Relaxed structures from a DFT study of one Ir atom on free-standing monolayer 1H-WSe2 with one W vacancy

They can include metastable forms and reference structures, such as a clean host or a free molecule. Learned potentials proposed many of the starting structures, and made any amorphous part.

A slab (IrSe54W26, net moment 1 μB), relaxed in r2SCAN+rVV10:
81
Lattice="14.8463 8.5715 0 -14.8463 8.5715 0 0 0 17" pbc="T T F"
Se -4.943 4.733 6.395
Se 4.941 4.733 6.395
Se -1.645 4.755 6.405
Se 1.643 4.755 6.405
Se -9.889 7.584 6.406
Se -6.595 7.59 6.383
Se -3.297 7.603 6.383
Se -0.001 7.599 6.399
Se 3.295 7.603 6.383
Se 6.593 7.59 6.383
Se 9.887 7.584 6.406
Se -11.569 10.441 6.429
Se 11.567 10.441 6.429
Se -8.257 10.45 6.395
Se -4.957 10.452 6.383
Se -1.649 10.462 6.395
Se 1.647 10.462 6.395
Se 4.955 10.452 6.383
Se 8.255 10.45 6.395
Se -6.601 13.309 6.399
Se -3.316 13.307 6.405
Se -0.001 13.336 6.429
Se 3.314 13.307 6.405
Se 6.599 13.309 6.399
Se -0.001 1.827 6.613
Se -1.599 16.197 6.618
Se 1.597 16.196 6.617
W -4.95 8.549 8.049
W 4.948 8.549 8.049
W -1.689 2.898 8.101
W 1.687 2.898 8.101
W -6.591 5.691 8.057
W -3.305 5.713 8.062
W -0.001 5.706 8.079
W 3.303 5.713 8.062
W 6.589 5.691 8.057
W -8.228 8.542 8.062
W 8.226 8.542 8.062
W -11.474 8.55 8.102
W -1.654 8.556 8.057
W 1.652 8.556 8.057
W 11.472 8.55 8.102
W -9.899 11.406 8.072
W -6.604 11.399 8.057
W -3.316 11.391 8.062
W -0.001 11.407 8.072
W 3.314 11.391 8.062
W 6.601 11.399 8.057
W 9.897 11.405 8.072
W -1.688 14.197 8.102
W 1.685 14.197 8.102
W -4.962 14.256 8.08
W 4.96 14.256 8.08
Se -4.952 4.748 9.727
Se 4.95 4.748 9.728
Se -6.581 7.592 9.725
Se -3.306 7.614 9.725
Se -0.001 7.62 9.728
Se 3.303 7.614 9.725
Se 6.579 7.592 9.725
Se -4.963 10.44 9.725
Se -1.657 10.447 9.728
Se 1.655 10.447 9.728
Se 4.961 10.44 9.725
Se -8.24 10.451 9.727
Se 8.238 10.451 9.728
Se -6.62 13.299 9.728
Se 6.618 13.299 9.728
Se -1.674 4.808 9.762
Se 1.672 4.807 9.762
Se -9.828 7.583 9.762
Se 9.826 7.583 9.762
Se -11.529 10.464 9.756
Se 11.527 10.464 9.756
Se -3.348 13.255 9.763
Se -0.001 13.289 9.757
Se 3.346 13.256 9.763
Se -0.001 2.143 9.891
Se -1.879 16.035 9.896
Se 1.877 16.035 9.896
Ir -0.001 17.119 10.617

A slab (IrSe54W26, net moment 1 μB), relaxed in r2SCAN+rVV10:
81
Lattice="14.8463 8.5715 0 -14.8463 8.5715 0 0 0 17" pbc="T T F"
Ir -0.001 17.121 6.383
Se -0.001 2.146 7.105
Se -1.878 16.036 7.105
Se 1.876 16.036 7.105
Se -1.674 4.807 7.238
Se 1.672 4.807 7.238
Se -9.828 7.582 7.238
Se 9.826 7.582 7.238
Se -11.529 10.464 7.244
Se 11.527 10.464 7.244
Se -3.347 13.256 7.238
Se -0.001 13.289 7.244
Se 3.345 13.256 7.238
Se -4.952 4.748 7.273
Se 4.95 4.748 7.273
Se -6.581 7.592 7.275
Se -3.305 7.614 7.276
Se -0.001 7.62 7.272
Se 3.303 7.614 7.275
Se 6.579 7.592 7.275
Se -4.962 10.44 7.276
Se -1.657 10.447 7.273
Se 1.655 10.447 7.273
Se 4.96 10.44 7.275
Se -8.24 10.451 7.273
Se 8.238 10.451 7.273
Se -6.62 13.299 7.272
Se 6.617 13.299 7.272
W -1.689 2.898 8.898
W 1.687 2.898 8.898
W -6.591 5.691 8.943
W -3.305 5.712 8.938
W -0.001 5.705 8.921
W 3.303 5.712 8.938
W 6.589 5.691 8.943
W -11.474 8.55 8.898
W -8.229 8.542 8.938
W 8.226 8.542 8.938
W 11.472 8.55 8.898
W -1.654 8.556 8.944
W 1.652 8.556 8.944
W -9.899 11.405 8.928
W -6.604 11.399 8.943
W -3.316 11.391 8.938
W -0.001 11.406 8.929
W 3.314 11.391 8.938
W 6.602 11.399 8.943
W 9.897 11.405 8.928
W -1.687 14.198 8.898
W 1.685 14.198 8.898
W -4.962 14.256 8.921
W 4.96 14.256 8.921
W -4.95 8.549 8.951
W 4.948 8.549 8.951
Se -0.001 1.824 10.384
Se -1.601 16.196 10.385
Se 1.599 16.196 10.384
Se -4.943 4.733 10.605
Se 4.941 4.733 10.605
Se -1.645 4.754 10.595
Se 1.643 4.754 10.595
Se -9.889 7.584 10.595
Se -6.595 7.59 10.617
Se -3.297 7.603 10.617
Se -0.001 7.598 10.601
Se 3.295 7.603 10.617
Se 6.593 7.59 10.617
Se 9.886 7.584 10.595
Se -11.57 10.441 10.571
Se 11.567 10.441 10.571
Se -8.257 10.45 10.605
Se -4.957 10.452 10.617
Se -1.649 10.462 10.606
Se 1.647 10.462 10.606
Se 4.955 10.452 10.617
Se 8.255 10.45 10.605
Se -6.601 13.31 10.601
Se -3.316 13.308 10.595
Se -0.001 13.335 10.571
Se 3.314 13.308 10.595
Se 6.599 13.309 10.601

A slab (IrSe54W26, net moment 3 μB), relaxed in r2SCAN+rVV10:
81
Lattice="14.8463 8.5715 0 -14.8463 8.5715 0 0 0 17" pbc="T T F"
Se -3.288 1.9 6.841
Se 3.287 1.904 6.842
Se 0.001 2.054 6.777
Se -4.956 4.761 6.83
Se -1.66 4.805 6.834
Se 1.659 4.807 6.832
Se 4.956 4.761 6.83
Se -9.901 7.602 6.805
Se -6.611 7.618 6.836
Se -3.316 7.625 6.833
Se 0 7.636 6.828
Se 3.315 7.626 6.833
Se 6.61 7.619 6.836
Se 9.903 7.604 6.811
Se -8.257 10.47 6.839
Se -4.958 10.474 6.83
Se -1.667 10.461 6.839
Se 1.666 10.462 6.838
Se 4.956 10.477 6.83
Se 8.257 10.471 6.839
Se -6.593 13.33 6.844
Se -3.305 13.327 6.808
Se -0.001 13.258 6.806
Se 3.3 13.332 6.809
Se 6.592 13.33 6.843
Se -1.559 16.198 6.948
Se 1.543 16.216 6.96
Ir -0.029 0.311 8.5
W -4.94 2.862 8.5
W -1.646 2.909 8.5
W 1.648 2.914 8.5
W 4.94 2.862 8.5
W -6.599 5.713 8.5
W -3.318 5.725 8.5
W 0 5.747 8.499
W 3.317 5.726 8.499
W 6.598 5.714 8.5
W -11.484 8.56 8.5
W -8.271 8.556 8.5
W -4.962 8.575 8.5
W -1.66 8.563 8.499
W 1.659 8.564 8.499
W 4.962 8.577 8.5
W 8.269 8.558 8.5
W 11.497 8.559 8.501
W -6.601 11.418 8.5
W -3.32 11.436 8.5
W 0 11.399 8.499
W 3.318 11.439 8.499
W 6.6 11.419 8.5
W -1.626 14.143 8.5
W 1.62 14.151 8.5
W -4.93 14.29 8.5
W 4.929 14.293 8.5
Se 1.543 16.216 10.04
Se -1.558 16.198 10.052
Se -3.288 1.901 10.159
Se 3.286 1.904 10.158
Se 0.001 2.054 10.223
Se -4.956 4.761 10.171
Se -1.659 4.806 10.166
Se 1.659 4.808 10.167
Se 4.955 4.761 10.17
Se -9.902 7.602 10.195
Se -6.611 7.618 10.164
Se -3.315 7.625 10.167
Se 0 7.637 10.171
Se 3.315 7.626 10.166
Se 6.61 7.619 10.164
Se 9.902 7.604 10.19
Se -8.257 10.47 10.161
Se -4.958 10.474 10.17
Se -1.667 10.461 10.161
Se 1.666 10.461 10.161
Se 4.956 10.477 10.169
Se 8.257 10.472 10.162
Se -6.594 13.33 10.157
Se -3.305 13.326 10.193
Se 0 13.258 10.193
Se 3.3 13.331 10.19
Se 6.592 13.33 10.156

A slab (IrSe54W26, net moment 3 μB), relaxed in r2SCAN+rVV10:
81
Lattice="14.8463 8.5715 0 -14.8463 8.5715 0 0 0 17" pbc="T T F"
Se 1.854 16.058 6.592
Se 13.105 7.608 6.719
Se 3.38 13.247 6.739
Se 0.007 13.304 6.747
Se -8.208 4.739 6.796
Se 4.921 4.74 6.836
Se -4.937 4.768 6.834
Se 8.226 4.752 6.812
Se -9.845 7.601 6.793
Se -6.588 7.618 6.814
Se -3.303 7.625 6.82
Se -0.008 7.608 6.834
Se 3.292 7.599 6.819
Se 6.592 7.598 6.816
Se 9.861 7.612 6.779
Se 1.656 10.446 6.782
Se 4.976 10.437 6.797
Se -8.282 10.478 6.816
Se -4.968 10.476 6.807
Se -1.663 10.466 6.791
Se 8.267 10.47 6.822
Se -3.327 13.314 6.764
Se 3.202 1.921 6.874
Se -3.271 1.956 6.871
Se 1.615 4.744 6.884
Se -1.646 4.763 6.879
Se -0.041 1.773 7.1
Ir 0.155 16.627 8.199
W -11.553 8.5 8.429
W 0.006 11.419 8.431
W 3.315 11.394 8.446
W 1.747 14.242 8.371
W 4.973 14.243 8.441
W -1.677 14.297 8.396
W -4.956 2.869 8.511
W -6.594 5.715 8.484
W -3.312 5.749 8.51
W -0.013 5.74 8.542
W 3.292 5.722 8.506
W 6.585 5.7 8.486
W -8.239 8.573 8.475
W -4.953 8.583 8.482
W -1.659 8.588 8.483
W 1.65 8.575 8.479
W 4.95 8.554 8.479
W 8.245 8.556 8.48
W 11.46 8.595 8.46
W -9.928 11.404 8.502
W -6.618 11.422 8.477
W -3.305 11.438 8.457
W 6.606 11.414 8.473
W -4.947 14.282 8.457
W -1.691 2.94 8.633
W 1.593 2.904 8.625
Se 13.266 7.721 9.974
Se 0.02 13.358 10.045
Se 1.668 16.133 10.043
Se -9.894 7.582 10.105
Se -6.601 7.624 10.149
Se 6.595 7.605 10.149
Se -4.95 10.496 10.138
Se -1.644 10.51 10.124
Se 1.646 10.492 10.122
Se 4.952 10.463 10.135
Se -6.593 13.329 10.136
Se 3.318 13.299 10.101
Se 6.599 13.32 10.137
Se -3.271 13.359 10.111
Se 4.94 4.744 10.163
Se -4.963 4.779 10.171
Se 1.657 4.838 10.221
Se -1.687 4.866 10.235
Se 3.298 7.635 10.157
Se 9.887 7.593 10.15
Se -3.31 7.662 10.162
Se -0.005 7.67 10.168
Se -11.588 10.413 10.163
Se -8.261 10.465 10.155
Se 8.234 10.462 10.154
Se 11.509 10.464 10.198
Se -0.041 2.164 10.408
